Relaxed surfaces of SrBi2Ta2O9 (Cmc21)

Miller indices refer to the conventional cell with roughly a = 25.1 Å, b = 5.5 Å, c = 5.5 Å. A slab's termination, or an adsorbate's site, needn't be the most stable one. Unless it was free, the lattice is the bulk crystal's, which may come from another functional.

A (511) slab (16 Bi, 72 O, 8 Sr and 16 Ta atoms), relaxed in r2SCAN with the first 46 atoms held:
112
Lattice="7.8562 0 0 -1.9549 15.9496 0 0 0 27.5135" pbc="T T F"
O 2.826 0.702 11.639
O 3.059 9.566 11.557
Bi 7.025 4.81 11.787
Bi 5.062 8.004 11.791
Ta 0.912 0.992 11.913
Ta 4.824 1.002 11.9
O 6.762 0.919 12.02
Bi 3.347 4.655 11.985
Bi 1.385 7.85 11.989
Sr 4.843 14.101 12.149
Sr 0.931 14.09 12.163
Ta -1.063 11.235 12.418
Ta 2.882 11.225 12.431
O 0.876 11.138 12.527
O 4.795 11.56 12.646
O 1.016 5.679 12.73
O 5.104 5.572 12.848
O 4.491 2.565 12.896
O -1.024 15.399 13.243
O 1.089 2.241 13.311
O 2.738 15.723 13.486
O 2.648 12.949 13.623
O -0.941 12.74 13.891
O -1.194 9.993 13.993
O 2.529 7.471 14.237
O 2.9 10.307 14.25
O 2.979 4.461 14.271
O 7.066 4.372 14.403
O -0.873 7.147 14.652
O 4.795 14.233 14.735
Bi 3.093 2.391 14.883
Bi 1.131 5.586 14.886
Ta -1.063 14.533 14.995
Ta 2.882 14.523 15.008
Bi 7.272 2.237 15.08
Bi 5.309 5.431 15.084
O 0.876 14.45 15.115
Sr 0.911 11.682 15.245
Sr 4.856 11.672 15.258
Ta -1.05 8.806 15.526
Ta 2.862 8.816 15.513
O 4.8 8.72 15.623
O 0.863 9.142 15.741
O 4.941 3.261 15.825
O 1.172 3.154 15.944
O 0.559 0.147 15.992
O 0.843 1.983 7.707
O 6.018 2.915 7.718
O -1.052 14.859 7.826
O 2.822 15.195 8.03
O 2.46 12.264 8.127
O -0.675 9.238 8.295
O 2.916 9.395 8.28
Sr 6.885 0.414 8.352
O 3.042 3.695 8.396
O -0.759 11.957 8.533
Sr 2.71 0.324 8.767
Ta 1.203 3.35 8.827
Bi 3.056 7.413 8.811
O 0.262 4.905 8.94
Bi -0.783 7.171 8.905
Ta 4.842 3.377 8.966
Bi 5.641 10.425 9.006
Bi 1.486 10.739 9.145
Ta 2.861 13.788 9.24
Ta -1.058 13.714 9.266
O 4.805 13.594 9.361
O 4.984 8.037 9.628
O 0.863 13.999 9.608
O 1.154 7.725 9.734
O 4.79 1.846 10.016
O 5.299 4.795 10.044
O -1.306 15.536 10.398
O 1.017 2.516 10.478
O 2.689 12.29 10.809
O 2.983 15.139 10.791
O 6.394 9.907 11.019
O 6.927 6.871 11.101
O 3.158 6.797 11.178
O -1.057 12.723 11.151
O 2.886 12.971 16.214
O 2.948 15.827 16.349
O -1.23 13.308 16.418
O -1.166 10.587 16.565
O 2.6 7.143 16.825
O 2.93 10.088 17.005
O 6.245 5.253 17.185
O 7.045 2.223 17.283
O 3.124 2.022 17.351
O -0.902 8.065 17.435
O 0.891 12.031 17.809
O 4.785 11.941 17.906
Bi 5.051 2.918 18.081
Ta -1.096 12.128 18.134
Bi 5.514 15.479 18.132
Bi 1.197 2.733 18.153
Ta 2.879 12.259 18.181
Bi 1.721 15.686 18.182
Ta 6.769 6.514 18.416
Ta 2.499 6.456 18.574
O 3.409 4.894 18.695
Sr 1.021 9.638 18.668
O 1.082 0.777 18.898
O 2.929 13.966 18.894
O 5.146 0.923 18.986
O 0.672 6.053 19.024
Sr 4.69 9.531 19.032
O -1.241 13.799 19.005
O -1.039 10.755 19.384
O 5.55 7.013 19.61
O 2.827 7.934 19.571
O 2.795 11.053 19.57
